Relaxed structures from a DFT study of the reaction N-SiH2Cl* + N2H4 → N-SiH2(NHNH2)* + HCl (co-reactant's ligand exchange; following N-H* + SiH2Cl2 → N-SiH2Cl* + HCl; the grafted Si is bonded to one NH of the surface) on β-Si3N4(0001) with 6.0 NH2 and 6.0 NH per nm²

They can include metastable forms and reference structures, such as a clean host or a free molecule. Learned potentials proposed many of the starting structures, and made any amorphous part.

A slab (ClH50N71Si46), relaxed in r2SCAN+rVV10 with the first 60 atoms held:
168
Lattice="13.1581 0 0 -6.5791 11.3953 0 0 0 27.5" pbc="T T F"
H 10.907 0.976 6
H 6.859 1.361 6
H 1.971 1.461 6
H 4.328 4.775 6
H 0.28 5.159 6
H 8.55 5.26 6
H -2.251 8.573 6
H 6.859 8.958 6
H 1.971 9.058 6
H 4.546 1.866 6.36
H -0.657 2.727 6.36
H 9.268 3.005 6.359
H -2.033 5.664 6.36
H 5.922 6.525 6.36
H 2.69 6.803 6.359
H 4.546 9.463 6.36
H -0.657 10.323 6.36
H -3.89 10.602 6.359
N 8.772 0 7.197
Si 10.487 0.212 7.197
Si 7.731 1.378 7.197
Si 1.52 2.207 7.197
N -0.203 2.392 7.197
N 4.609 2.426 7.197
N 8.752 2.779 7.197
N 2.193 3.798 7.197
Si 3.908 4.011 7.197
Si 1.152 5.177 7.197
Si 8.099 6.006 7.197
N -1.97 6.225 7.197
N 6.376 6.19 7.197
N 2.173 6.577 7.197
N -4.386 7.597 7.197
Si -2.672 7.809 7.197
Si 7.731 8.975 7.197
Si 1.52 9.804 7.197
N -0.203 9.989 7.197
N 4.609 10.023 7.197
N -4.406 10.375 7.197
N 4.386 0 8.649
N 10.985 1.02 8.649
N 1.97 1.372 8.649
N 6.782 1.406 8.649
Si 5.059 1.591 8.649
Si -1.152 2.42 8.649
Si 9.251 3.586 8.649
N -2.193 3.798 8.649
N 4.406 4.818 8.649
N 0.203 5.205 8.649
N 8.549 5.171 8.649
Si -1.52 5.39 8.649
Si 5.427 6.218 8.649
Si 2.672 7.384 8.649
N 4.386 7.597 8.649
N -2.173 8.617 8.649
N 1.97 8.969 8.649
N 6.782 9.003 8.649
Si 5.059 9.188 8.649
Si -1.152 10.017 8.649
Si -3.908 11.183 8.649
Si 10.492 0.2 10.101
Si 7.739 1.389 10.102
Si 1.507 2.208 10.106
N -0.219 2.393 10.091
N 4.62 2.413 10.1
N 8.757 2.793 10.095
N 2.194 3.8 10.124
Si 3.913 3.999 10.103
Si 1.159 5.187 10.101
Si 8.085 6.008 10.102
N -1.961 6.213 10.094
N 6.36 6.188 10.096
N 2.183 6.589 10.094
N -4.385 7.598 10.129
Si -2.664 7.798 10.102
Si 7.74 8.988 10.102
Si 1.504 9.802 10.1
N -0.219 9.988 10.095
N 4.616 10.008 10.096
N -4.399 10.392 10.097
N 2.192 11.392 10.133
Si -1.171 2.415 11.546
N 10.984 1.004 11.553
N 1.951 1.387 11.562
N 6.801 1.412 11.56
Si 5.079 1.582 11.557
Si 9.245 3.608 11.553
N -2.197 3.806 11.64
N 4.413 4.795 11.56
N 0.219 5.223 11.555
N 8.53 5.179 11.558
Si -1.501 5.391 11.557
Si 5.422 6.2 11.561
Si 2.674 7.392 11.552
N -2.168 8.599 11.555
N 1.955 8.967 11.556
N 6.796 9.009 11.556
Si 5.08 9.18 11.553
Si -1.169 10.005 11.554
Si -3.919 11.209 11.56
N 4.384 0 11.654
N 4.39 7.593 11.654
N -0.176 2.429 12.922
N 4.584 2.45 12.946
N 8.757 2.729 12.935
N 6.426 6.216 12.944
N -2.007 6.261 12.938
N 2.19 6.508 12.943
N -0.148 10.023 12.926
N 4.566 10.054 12.932
N -4.415 10.323 12.931
Si 10.488 0.236 13.025
Si 7.733 1.367 13.021
Si 1.509 2.208 13.045
Si 3.897 4.012 13.022
Si 1.144 5.144 13.02
Si 8.123 6.01 13.025
Si -2.679 7.83 13.024
Si 7.723 8.961 13.021
Si 1.54 9.819 13.004
N 2.2 3.789 13.161
N -4.383 7.602 13.187
N 2.201 11.394 13.199
H 9.51 2.693 13.621
H -0.528 3.075 13.625
H -2.401 5.629 13.634
H 2.983 6.39 13.578
H 6.083 6.888 13.63
H 4.227 9.418 13.646
H -0.5 10.666 13.63
H 4.379 1.821 13.716
H -3.731 10.37 13.68
H 1.842 7.897 14.212
N 10.928 1.137 14.427
N 4.327 4.917 14.431
N 0.158 5.076 14.428
N 8.688 5.181 14.43
N -2.206 8.719 14.43
N 1.994 8.895 14.404
N 6.728 8.907 14.439
H 1.379 0.472 14.537
N 6.757 1.314 14.451
N 1.774 1.406 14.534
H 11.902 1.357 14.575
H 8.377 4.232 14.581
H 5.303 5.13 14.579
H -0.492 5.822 14.624
H -1.219 8.767 14.644
H 6.107 9.693 14.573
H 6.193 2.127 14.652
H 2.722 1.307 14.894
H -2.031 10.871 15.166
H 10.481 0.836 15.28
H 7.27 1.019 15.272
H 3.873 4.612 15.281
H 0.604 4.72 15.26
H 8.659 5.723 15.282
H -2.752 8.541 15.263
H 7.266 8.742 15.281
N 4.178 0.188 15.792
Si 2.172 9.311 16.023
H 3.05 10.485 16.214
H 4.965 0.538 16.329
N -3.361 10.915 16.629
H 2.647 8.15 16.804
H 2.542 0.213 16.925
Cl 0.381 9.886 16.955
H -2.916 10.54 17.462

A slab (ClH50N71Si46), relaxed in r2SCAN+rVV10 with the first 60 atoms held:
168
Lattice="13.1581 0 0 -6.5791 11.3953 0 0 0 27.5" pbc="T T F"
H 10.907 0.976 6
H 6.859 1.361 6
H 1.971 1.461 6
H 4.328 4.775 6
H 0.28 5.159 6
H 8.55 5.26 6
H -2.251 8.573 6
H 6.859 8.958 6
H 1.971 9.058 6
H 4.546 1.866 6.36
H -0.657 2.727 6.36
H 9.268 3.005 6.359
H -2.033 5.664 6.36
H 5.922 6.525 6.36
H 2.69 6.803 6.359
H 4.546 9.463 6.36
H -0.657 10.323 6.36
H -3.89 10.602 6.359
N 8.772 0 7.197
Si 10.487 0.212 7.197
Si 7.731 1.378 7.197
Si 1.52 2.207 7.197
N -0.203 2.392 7.197
N 4.609 2.426 7.197
N 8.752 2.779 7.197
N 2.193 3.798 7.197
Si 3.908 4.011 7.197
Si 1.152 5.177 7.197
Si 8.099 6.006 7.197
N -1.97 6.225 7.197
N 6.376 6.19 7.197
N 2.173 6.577 7.197
N -4.386 7.597 7.197
Si -2.672 7.809 7.197
Si 7.731 8.975 7.197
Si 1.52 9.804 7.197
N -0.203 9.989 7.197
N 4.609 10.023 7.197
N -4.406 10.375 7.197
N 4.386 0 8.649
N 10.985 1.02 8.649
N 1.97 1.372 8.649
N 6.782 1.406 8.649
Si 5.059 1.591 8.649
Si -1.152 2.42 8.649
Si 9.251 3.586 8.649
N -2.193 3.798 8.649
N 4.406 4.818 8.649
N 0.203 5.205 8.649
N 8.549 5.171 8.649
Si -1.52 5.39 8.649
Si 5.427 6.218 8.649
Si 2.672 7.384 8.649
N 4.386 7.597 8.649
N -2.173 8.617 8.649
N 1.97 8.969 8.649
N 6.782 9.003 8.649
Si 5.059 9.188 8.649
Si -1.152 10.017 8.649
Si -3.908 11.183 8.649
Si 10.491 0.2 10.102
Si 7.737 1.39 10.104
Si 1.506 2.208 10.103
N -0.22 2.39 10.094
N 4.62 2.415 10.094
N 8.758 2.791 10.094
N 2.193 3.799 10.129
Si 3.914 3.999 10.101
Si 1.158 5.189 10.101
Si 8.086 6.006 10.103
N -1.963 6.212 10.093
N 6.361 6.193 10.094
N 2.181 6.591 10.095
N -4.385 7.597 10.133
Si -2.664 7.798 10.104
Si 7.739 8.987 10.103
Si 1.503 9.803 10.101
N -0.221 9.989 10.096
N 4.617 10.01 10.095
N -4.397 10.389 10.097
N 2.191 11.393 10.134
N 10.984 1 11.557
N 1.953 1.379 11.556
N 6.798 1.419 11.56
Si 5.079 1.59 11.555
Si -1.166 2.404 11.554
Si 9.242 3.599 11.556
N 10.962 3.793 11.642
N 4.41 4.807 11.553
N 0.213 5.222 11.554
N 8.527 5.173 11.557
Si -1.509 5.378 11.551
Si 5.418 6.209 11.556
Si 2.671 7.4 11.553
N -2.165 8.6 11.563
N 1.944 8.97 11.56
N 6.799 9.015 11.559
Si 5.08 9.187 11.555
Si -1.167 10.01 11.556
Si -3.913 11.202 11.559
N 4.385 0.005 11.65
N 4.387 7.601 11.651
N -0.159 2.419 12.932
N 4.567 2.46 12.932
N 8.752 2.724 12.939
N -2.034 6.233 12.929
N 6.421 6.223 12.939
N 2.188 6.511 12.938
N -0.162 10.035 12.939
N 4.564 10.059 12.933
N -4.407 10.325 12.939
Si 10.477 0.237 13.029
Si 7.717 1.368 13.033
Si 1.533 2.207 13.022
Si 3.896 4.028 13.014
Si 1.14 5.152 13.016
Si 8.115 6.006 13.022
Si -2.68 7.813 13.019
Si 7.726 8.962 13.027
Si 1.53 9.819 13.014
N 8.771 0 13.206
N 2.193 3.798 13.17
N -4.385 7.596 13.187
H 4.146 1.829 13.611
H 9.506 2.686 13.624
H -0.506 3.079 13.626
H -2.454 5.599 13.608
H 2.976 6.4 13.58
H 6.081 6.897 13.624
H -0.495 10.724 13.615
H 4.243 9.419 13.653
H -3.703 10.354 13.672
H 1.795 7.897 14.23
N 10.92 1.148 14.422
N 6.711 1.3 14.43
N 2.095 1.418 14.443
N 4.327 4.938 14.419
N 0.142 5.095 14.421
N 8.672 5.175 14.431
N 1.979 8.89 14.406
N 6.722 8.902 14.437
H -0.537 5.832 14.546
N -2.176 8.644 14.46
H -1.194 8.898 14.465
H 11.898 1.344 14.572
H 6.067 2.058 14.596
H 8.361 4.224 14.567
H 5.306 5.142 14.558
H 6.129 9.707 14.588
H 1.79 0.493 14.717
H 10.464 0.865 15.278
H 7.148 0.982 15.284
H 2.126 2.013 15.26
H 3.894 4.62 15.275
H 0.626 4.885 15.282
H 8.601 5.709 15.286
H -2.372 8.079 15.28
H 7.25 8.71 15.278
H 3.939 0.608 15.483
Si 2.341 9.293 16
H -3.5 9.761 15.952
H 3.451 10.265 16.107
H -1.688 10.934 16.258
N 4.045 0.095 16.352
N -3.689 10.635 16.44
H 2.639 8.063 16.764
Cl 0.77 10.22 17.016
H -3.834 10.428 17.42

A slab (ClH50N71Si46), relaxed in r2SCAN+rVV10 with the first 60 atoms held:
168
Lattice="13.1581 0 0 -6.5791 11.3953 0 0 0 27.5" pbc="T T F"
H 10.907 0.976 6
H 6.859 1.361 6
H 1.971 1.461 6
H 4.328 4.775 6
H 0.28 5.159 6
H 8.55 5.26 6
H -2.251 8.573 6
H 6.859 8.958 6
H 1.971 9.058 6
H 4.546 1.866 6.36
H -0.657 2.727 6.36
H 9.268 3.005 6.359
H -2.033 5.664 6.36
H 5.922 6.525 6.36
H 2.69 6.803 6.359
H 4.546 9.463 6.36
H -0.657 10.323 6.36
H -3.89 10.602 6.359
N 8.772 0 7.197
Si 10.487 0.212 7.197
Si 7.731 1.378 7.197
Si 1.52 2.207 7.197
N -0.203 2.392 7.197
N 4.609 2.426 7.197
N 8.752 2.779 7.197
N 2.193 3.798 7.197
Si 3.908 4.011 7.197
Si 1.152 5.177 7.197
Si 8.099 6.006 7.197
N -1.97 6.225 7.197
N 6.376 6.19 7.197
N 2.173 6.577 7.197
N -4.386 7.597 7.197
Si -2.672 7.809 7.197
Si 7.731 8.975 7.197
Si 1.52 9.804 7.197
N -0.203 9.989 7.197
N 4.609 10.023 7.197
N -4.406 10.375 7.197
N 4.386 0 8.649
N 10.985 1.02 8.649
N 1.97 1.372 8.649
N 6.782 1.406 8.649
Si 5.059 1.591 8.649
Si -1.152 2.42 8.649
Si 9.251 3.586 8.649
N -2.193 3.798 8.649
N 4.406 4.818 8.649
N 0.203 5.205 8.649
N 8.549 5.171 8.649
Si -1.52 5.39 8.649
Si 5.427 6.218 8.649
Si 2.672 7.384 8.649
N 4.386 7.597 8.649
N -2.173 8.617 8.649
N 1.97 8.969 8.649
N 6.782 9.003 8.649
Si 5.059 9.188 8.649
Si -1.152 10.017 8.649
Si -3.908 11.183 8.649
Si 10.488 0.199 10.099
Si 7.737 1.389 10.102
Si 1.509 2.209 10.103
N -0.217 2.395 10.096
N 4.614 2.412 10.094
N 8.761 2.791 10.094
N 2.193 3.801 10.134
Si 3.915 3.998 10.103
Si 1.158 5.19 10.103
Si 8.086 6.008 10.101
N -1.961 6.21 10.097
N 6.36 6.188 10.094
N 2.181 6.59 10.092
N -4.385 7.598 10.13
Si -2.664 7.797 10.104
Si 7.739 8.988 10.102
Si 1.504 9.803 10.105
N -0.22 9.986 10.095
N 4.616 10.01 10.095
N -4.401 10.391 10.095
N 2.19 11.393 10.122
Si -1.169 2.404 11.549
Si 2.672 7.404 11.546
N 10.983 1.003 11.551
N 1.954 1.381 11.559
N 6.793 1.425 11.552
Si 5.076 1.582 11.553
Si 9.242 3.6 11.557
N 4.412 4.798 11.56
N 0.218 5.224 11.564
N 8.532 5.177 11.555
Si -1.505 5.384 11.56
Si 5.418 6.205 11.555
N 4.39 7.597 11.647
N -2.165 8.595 11.56
N 1.948 8.969 11.563
N 6.796 9.016 11.556
Si 5.078 9.185 11.555
Si -1.164 10.005 11.557
Si -3.914 11.2 11.557
N -2.197 11.393 11.644
N 10.964 3.797 11.654
N -0.156 2.397 12.927
N 4.562 2.443 12.936
N 8.742 2.731 12.938
N -2.028 6.242 12.948
N 6.421 6.221 12.938
N 2.205 6.507 12.927
N -0.161 10.025 12.935
N 4.563 10.053 12.935
N -4.41 10.327 12.94
Si 10.468 0.229 13.015
Si 7.714 1.365 13.024
Si 1.539 2.2 13.03
Si 3.904 4.012 13.021
Si 1.159 5.157 13.023
Si 8.115 6.009 13.018
Si -2.68 7.829 13.028
Si 7.723 8.961 13.02
Si 1.532 9.82 13.027
N 8.768 0.007 13.142
N 2.194 3.791 13.195
N -4.386 7.598 13.181
H 4.178 1.806 13.631
H 9.482 2.707 13.637
H -2.514 5.615 13.592
H 2.993 6.416 13.57
H 6.088 6.908 13.615
H 4.185 9.424 13.639
H -3.651 10.278 13.62
H -0.508 10.689 13.626
H -0.627 2.828 13.711
H 1.847 7.941 14.255
N 10.91 1.102 14.445
N 6.738 1.273 14.433
N 2.076 1.38 14.444
N 4.364 4.908 14.431
N 8.682 5.178 14.425
H -0.608 5.814 14.386
N -2.25 8.729 14.43
N 1.989 8.934 14.44
N 6.72 8.884 14.428
H 5.351 5.118 14.506
N 0.263 5.303 14.505
H 1.796 0.424 14.601
H 6.082 2.006 14.649
H 8.353 4.235 14.574
H -1.29 8.984 14.602
H 6.069 9.64 14.582
H 11.892 1.107 14.684
H 0.088 4.456 15.027
H 10.361 0.796 15.243
H 7.166 0.874 15.258
H 2.116 1.918 15.297
H 4.019 4.513 15.297
H 8.635 5.721 15.276
H -2.717 8.47 15.287
H 7.212 8.648 15.279
H 2.182 5.843 15.677
H 2.233 10.899 15.907
H 0.634 7.099 16.025
H 3.295 6.965 16.078
Si 1.952 9.431 16.088
N 2.487 6.455 16.431
N 1.425 7.421 16.588
H 3.108 9.093 16.975
Cl 0.064 9.838 17.036
H 1.124 7.404 17.558

A slab (ClH50N71Si46), relaxed in r2SCAN+rVV10 with the first 60 atoms held:
168
Lattice="13.1581 0 0 -6.5791 11.3953 0 0 0 27.5" pbc="T T F"
H 10.907 0.976 6
H 6.859 1.361 6
H 1.971 1.461 6
H 4.328 4.775 6
H 0.28 5.159 6
H 8.55 5.26 6
H -2.251 8.573 6
H 6.859 8.958 6
H 1.971 9.058 6
H 4.546 1.866 6.36
H -0.657 2.727 6.36
H 9.268 3.005 6.359
H -2.033 5.664 6.36
H 5.922 6.525 6.36
H 2.69 6.803 6.359
H 4.546 9.463 6.36
H -0.657 10.323 6.36
H -3.89 10.602 6.359
N 8.772 0 7.197
Si 10.487 0.212 7.197
Si 7.731 1.378 7.197
Si 1.52 2.207 7.197
N -0.203 2.392 7.197
N 4.609 2.426 7.197
N 8.752 2.779 7.197
N 2.193 3.798 7.197
Si 3.908 4.011 7.197
Si 1.152 5.177 7.197
Si 8.099 6.006 7.197
N -1.97 6.225 7.197
N 6.376 6.19 7.197
N 2.173 6.577 7.197
N -4.386 7.597 7.197
Si -2.672 7.809 7.197
Si 7.731 8.975 7.197
Si 1.52 9.804 7.197
N -0.203 9.989 7.197
N 4.609 10.023 7.197
N -4.406 10.375 7.197
N 4.386 0 8.649
N 10.985 1.02 8.649
N 1.97 1.372 8.649
N 6.782 1.406 8.649
Si 5.059 1.591 8.649
Si -1.152 2.42 8.649
Si 9.251 3.586 8.649
N -2.193 3.798 8.649
N 4.406 4.818 8.649
N 0.203 5.205 8.649
N 8.549 5.171 8.649
Si -1.52 5.39 8.649
Si 5.427 6.218 8.649
Si 2.672 7.384 8.649
N 4.386 7.597 8.649
N -2.173 8.617 8.649
N 1.97 8.969 8.649
N 6.782 9.003 8.649
Si 5.059 9.188 8.649
Si -1.152 10.017 8.649
Si -3.908 11.183 8.649
Si 10.492 0.202 10.103
Si 7.738 1.39 10.103
Si 1.505 2.208 10.102
N -0.22 2.391 10.095
N 4.618 2.414 10.093
N 8.761 2.792 10.095
N 2.192 3.799 10.129
Si 3.913 3.999 10.101
Si 1.158 5.188 10.103
Si 8.086 6.007 10.102
N -1.962 6.212 10.096
N 6.361 6.192 10.094
N 2.181 6.591 10.096
N -4.386 7.597 10.13
Si -2.665 7.797 10.103
Si 7.739 8.987 10.101
Si 1.504 9.803 10.101
N -0.22 9.987 10.095
N 4.616 10.01 10.095
N -4.399 10.389 10.094
N 2.192 11.393 10.134
N 4.383 0.002 11.646
N 10.986 1.003 11.558
N 1.952 1.376 11.554
N 6.797 1.417 11.556
Si 5.078 1.586 11.553
Si -1.163 2.409 11.559
Si 9.247 3.602 11.557
N 4.408 4.806 11.553
N 0.217 5.224 11.558
N 8.532 5.176 11.556
Si -1.504 5.388 11.559
Si 5.418 6.206 11.555
Si 2.671 7.396 11.555
N -2.17 8.6 11.557
N 1.948 8.969 11.561
N 6.794 9.015 11.556
Si 5.076 9.185 11.555
Si -1.169 10.007 11.554
Si -3.914 11.2 11.555
N -2.192 3.8 11.651
N 4.388 7.598 11.652
N -0.154 2.419 12.937
N 4.57 2.457 12.928
N 8.749 2.727 12.936
N 6.422 6.217 12.937
N -2.014 6.256 12.941
N 2.192 6.514 12.947
N -0.164 10.025 12.935
N 4.557 10.056 12.934
N -4.41 10.323 12.935
Si 10.472 0.236 13.025
Si 7.713 1.372 13.03
Si 1.542 2.206 13.021
Si 3.902 4.023 13.016
Si 1.146 5.152 13.021
Si 8.117 6.006 13.021
Si -2.682 7.828 13.024
Si 7.723 8.959 13.018
Si 1.525 9.822 13.008
N 8.766 0.002 13.198
N 2.197 3.796 13.17
N 8.77 7.597 13.184
H 4.182 1.827 13.626
H 9.496 2.696 13.629
H -0.494 3.092 13.623
H -2.422 5.623 13.628
H 2.983 6.394 13.587
H 6.074 6.88 13.627
H 4.216 9.418 13.645
H -3.661 10.288 13.625
H -0.512 10.69 13.625
H 1.832 7.911 14.242
N 10.917 1.14 14.424
N 6.723 1.302 14.435
N 2.092 1.379 14.435
N 4.33 4.924 14.43
N 0.153 5.086 14.43
N 8.675 5.176 14.43
N -2.252 8.734 14.431
N 1.982 8.91 14.417
N 6.722 8.9 14.43
H 5.319 5.101 14.55
H 1.737 0.444 14.577
H 11.893 1.357 14.56
H 8.349 4.232 14.579
H -0.509 5.833 14.583
H -1.277 8.938 14.596
H 6.105 9.684 14.59
H 6.09 2.058 14.655
H 10.469 0.851 15.282
H 7.175 0.955 15.269
H 2.055 1.931 15.288
H 3.954 4.492 15.266
H 0.647 4.843 15.278
H 8.631 5.719 15.281
H -2.701 8.422 15.281
H 7.22 8.653 15.275
H 4.078 1.29 15.732
Si 2.073 9.372 16.033
H 2.955 10.54 16.241
N 4.422 1.854 16.504
H 2.495 8.229 16.87
Cl 0.243 9.993 16.852
H 4.97 1.244 17.105
N 3.265 2.369 17.181
H 3.553 3.198 17.686
H 2.905 1.712 17.868

A slab (ClH46N69Si46), relaxed in r2SCAN+rVV10 with the first 60 atoms held:
162
Lattice="13.1581 0 0 -6.5791 11.3953 0 0 0 27.5" pbc="T T F"
H 10.907 0.976 6
H 6.859 1.361 6
H 1.971 1.461 6
H 4.328 4.775 6
H 0.28 5.159 6
H 8.55 5.26 6
H -2.251 8.573 6
H 6.859 8.958 6
H 1.971 9.058 6
H 4.546 1.866 6.36
H -0.657 2.727 6.36
H 9.268 3.005 6.359
H -2.033 5.664 6.36
H 5.922 6.525 6.36
H 2.69 6.803 6.359
H 4.546 9.463 6.36
H -0.657 10.323 6.36
H -3.89 10.602 6.359
N 8.772 0 7.197
Si 10.487 0.212 7.197
Si 7.731 1.378 7.197
Si 1.52 2.207 7.197
N -0.203 2.392 7.197
N 4.609 2.426 7.197
N 8.752 2.779 7.197
N 2.193 3.798 7.197
Si 3.908 4.011 7.197
Si 1.152 5.177 7.197
Si 8.099 6.006 7.197
N -1.97 6.225 7.197
N 6.376 6.19 7.197
N 2.173 6.577 7.197
N -4.386 7.597 7.197
Si -2.672 7.809 7.197
Si 7.731 8.975 7.197
Si 1.52 9.804 7.197
N -0.203 9.989 7.197
N 4.609 10.023 7.197
N -4.406 10.375 7.197
N 4.386 0 8.649
N 10.985 1.02 8.649
N 1.97 1.372 8.649
N 6.782 1.406 8.649
Si 5.059 1.591 8.649
Si -1.152 2.42 8.649
Si 9.251 3.586 8.649
N -2.193 3.798 8.649
N 4.406 4.818 8.649
N 0.203 5.205 8.649
N 8.549 5.171 8.649
Si -1.52 5.39 8.649
Si 5.427 6.218 8.649
Si 2.672 7.384 8.649
N 4.386 7.597 8.649
N -2.173 8.617 8.649
N 1.97 8.969 8.649
N 6.782 9.003 8.649
Si 5.059 9.188 8.649
Si -1.152 10.017 8.649
Si -3.908 11.183 8.649
Si 10.492 0.201 10.103
Si 7.738 1.391 10.104
Si 1.505 2.208 10.102
N -0.22 2.392 10.095
N 4.618 2.413 10.095
N 8.761 2.792 10.094
N 2.193 3.799 10.131
Si 3.914 3.998 10.102
Si 1.158 5.188 10.102
Si 8.086 6.007 10.102
N -1.962 6.212 10.095
N 6.361 6.19 10.094
N 2.182 6.59 10.094
N -4.386 7.597 10.13
Si -2.665 7.798 10.103
Si 7.739 8.987 10.102
Si 1.504 9.804 10.101
N -0.219 9.988 10.095
N 4.616 10.01 10.095
N -4.4 10.39 10.095
N 2.192 11.394 10.134
N 4.384 0.001 11.646
N 10.987 1.002 11.558
N 1.952 1.377 11.556
N 6.797 1.42 11.558
Si 5.078 1.586 11.557
Si -1.164 2.409 11.557
Si 9.246 3.602 11.557
N -2.193 3.8 11.649
N 4.41 4.803 11.555
N 0.216 5.224 11.557
N 8.532 5.175 11.556
Si -1.506 5.387 11.558
Si 5.419 6.206 11.556
Si 2.672 7.398 11.552
N -2.169 8.6 11.557
N 1.949 8.969 11.559
N 6.795 9.017 11.556
Si 5.077 9.186 11.555
Si -1.167 10.006 11.555
Si -3.913 11.2 11.556
N 4.389 7.598 11.651
N -0.155 2.423 12.936
N 4.563 2.452 12.936
N 8.751 2.726 12.936
N 6.424 6.218 12.937
N -2.016 6.254 12.938
N 2.194 6.513 12.942
N -0.161 10.024 12.935
N 4.559 10.055 12.934
N -4.407 10.324 12.938
Si 10.475 0.235 13.026
Si 7.717 1.37 13.031
Si 1.538 2.208 13.021
Si 3.899 4.021 13.017
Si 1.143 5.156 13.02
Si 8.119 6.007 13.021
Si -2.68 7.828 13.025
Si 7.725 8.96 13.019
Si 1.528 9.82 13.009
N 8.769 0.001 13.198
N 2.195 3.798 13.182
N -4.387 7.597 13.182
H 4.158 1.819 13.624
H 9.5 2.693 13.627
H -0.499 3.093 13.623
H -2.428 5.621 13.624
H 2.989 6.394 13.576
H 6.081 6.891 13.622
H 4.209 9.417 13.643
H -3.65 10.277 13.62
H -0.511 10.685 13.627
H 1.842 7.907 14.234
N 10.919 1.14 14.424
N 6.72 1.304 14.428
N 2.1 1.38 14.428
N 4.333 4.935 14.419
N 0.146 5.101 14.427
N 8.679 5.177 14.428
N -2.251 8.731 14.429
N 1.994 8.906 14.411
N 6.724 8.896 14.43
H 1.795 0.428 14.568
H 11.897 1.348 14.564
H 6.051 2.037 14.598
H 8.361 4.231 14.579
H 5.313 5.137 14.559
H -0.522 5.847 14.558
H -1.28 8.945 14.603
H 6.104 9.677 14.592
H 10.469 0.849 15.28
H 7.129 0.948 15.279
H 2.051 1.916 15.283
H 3.894 4.625 15.275
H 0.638 4.892 15.284
H 8.648 5.718 15.28
H -2.713 8.442 15.28
H 7.227 8.655 15.273
Si 2.099 9.359 16.031
H 3.005 10.51 16.234
H 2.521 8.202 16.85
Cl 0.288 9.996 16.852

A slab (H49N71Si46), relaxed in r2SCAN+rVV10 with the first 60 atoms held:
166
Lattice="13.1581 0 0 -6.5791 11.3953 0 0 0 27.5" pbc="T T F"
H 10.907 0.976 6
H 6.859 1.361 6
H 1.971 1.461 6
H 4.328 4.775 6
H 0.28 5.159 6
H 8.55 5.26 6
H -2.251 8.573 6
H 6.859 8.958 6
H 1.971 9.058 6
H 4.546 1.866 6.36
H -0.657 2.727 6.36
H 9.268 3.005 6.359
H -2.033 5.664 6.36
H 5.922 6.525 6.36
H 2.69 6.803 6.359
H 4.546 9.463 6.36
H -0.657 10.323 6.36
H -3.89 10.602 6.359
N 8.772 0 7.197
Si 10.487 0.212 7.197
Si 7.731 1.378 7.197
Si 1.52 2.207 7.197
N -0.203 2.392 7.197
N 4.609 2.426 7.197
N 8.752 2.779 7.197
N 2.193 3.798 7.197
Si 3.908 4.011 7.197
Si 1.152 5.177 7.197
Si 8.099 6.006 7.197
N -1.97 6.225 7.197
N 6.376 6.19 7.197
N 2.173 6.577 7.197
N -4.386 7.597 7.197
Si -2.672 7.809 7.197
Si 7.731 8.975 7.197
Si 1.52 9.804 7.197
N -0.203 9.989 7.197
N 4.609 10.023 7.197
N -4.406 10.375 7.197
N 4.386 0 8.649
N 10.985 1.02 8.649
N 1.97 1.372 8.649
N 6.782 1.406 8.649
Si 5.059 1.591 8.649
Si -1.152 2.42 8.649
Si 9.251 3.586 8.649
N -2.193 3.798 8.649
N 4.406 4.818 8.649
N 0.203 5.205 8.649
N 8.549 5.171 8.649
Si -1.52 5.39 8.649
Si 5.427 6.218 8.649
Si 2.672 7.384 8.649
N 4.386 7.597 8.649
N -2.173 8.617 8.649
N 1.97 8.969 8.649
N 6.782 9.003 8.649
Si 5.059 9.188 8.649
Si -1.152 10.017 8.649
Si -3.908 11.183 8.649
Si 10.492 0.201 10.102
Si 7.738 1.389 10.102
Si 1.506 2.208 10.102
N -0.219 2.392 10.095
N 4.617 2.413 10.095
N 8.76 2.792 10.095
N 2.193 3.799 10.132
Si 3.914 3.998 10.102
Si 1.159 5.189 10.102
Si 8.086 6.006 10.102
N -1.962 6.212 10.095
N 6.36 6.19 10.095
N 2.182 6.59 10.095
N -4.387 7.597 10.13
Si -2.666 7.798 10.103
Si 7.738 8.987 10.102
Si 1.505 9.803 10.104
N -0.219 9.988 10.095
N 4.616 10.01 10.095
N -4.4 10.39 10.095
N 2.193 11.394 10.132
N 4.384 0 11.649
N 10.989 1.004 11.556
N 1.953 1.377 11.557
N 6.795 1.417 11.554
Si 5.077 1.586 11.557
Si -1.163 2.41 11.558
Si 9.245 3.601 11.557
N 4.411 4.801 11.556
N 0.216 5.22 11.557
N 8.532 5.175 11.556
Si -1.505 5.387 11.558
Si 5.418 6.205 11.556
Si 2.67 7.4 11.554
N -2.172 8.601 11.556
N 1.95 8.971 11.561
N 6.794 9.016 11.555
Si 5.075 9.185 11.555
Si -1.165 10.005 11.555
Si -3.913 11.199 11.556
N -2.193 3.799 11.651
N 4.388 7.597 11.651
N -0.155 2.423 12.938
N 4.572 2.454 12.939
N 8.748 2.725 12.938
N 6.423 6.218 12.938
N -2.014 6.256 12.939
N 2.192 6.511 12.939
N -0.16 10.014 12.932
N 4.562 10.054 12.936
N -4.408 10.324 12.939
Si 10.474 0.233 13.021
Si 7.717 1.362 13.02
Si 1.54 2.207 13.02
Si 3.901 4.021 13.018
Si 1.145 5.156 13.019
Si 8.119 6.009 13.019
Si -2.678 7.829 13.025
Si 7.723 8.96 13.018
Si 1.531 9.813 13.022
N 8.771 0 13.183
N 2.196 3.796 13.184
N -4.387 7.599 13.181
H 4.184 1.823 13.637
H 9.502 2.679 13.623
H -0.496 3.098 13.622
H -2.422 5.624 13.627
H 2.976 6.413 13.585
H 6.083 6.896 13.619
H 4.195 9.417 13.637
H -3.648 10.274 13.617
H -0.523 10.641 13.645
H 1.831 7.932 14.297
N 10.911 1.138 14.425
N 6.731 1.298 14.439
N 2.097 1.374 14.431
N 4.336 4.932 14.422
N 0.147 5.1 14.428
N 8.68 5.177 14.426
N -2.265 8.726 14.44
N 2.001 8.929 14.43
N 6.72 8.893 14.428
H 1.778 0.422 14.552
H 11.891 1.345 14.555
H 6.138 2.093 14.628
H 8.374 4.224 14.562
H 5.314 5.143 14.56
H -0.51 5.857 14.553
H 6.08 9.66 14.58
H -1.301 8.917 14.678
H 10.489 0.796 15.277
H 7.258 0.995 15.251
H 1.996 1.906 15.285
H 3.894 4.63 15.279
H 0.655 4.916 15.282
H 8.63 5.712 15.281
H -2.773 8.43 15.262
H 7.215 8.658 15.277
Si 2.235 9.405 16.043
H -0.806 10.979 16.05
H 3.523 10.114 16.306
N -0.29 10.217 16.481
N 1.084 10.575 16.585
H 2.223 8.146 16.843
H 1.31 11.231 17.324
H -0.686 10.021 17.394
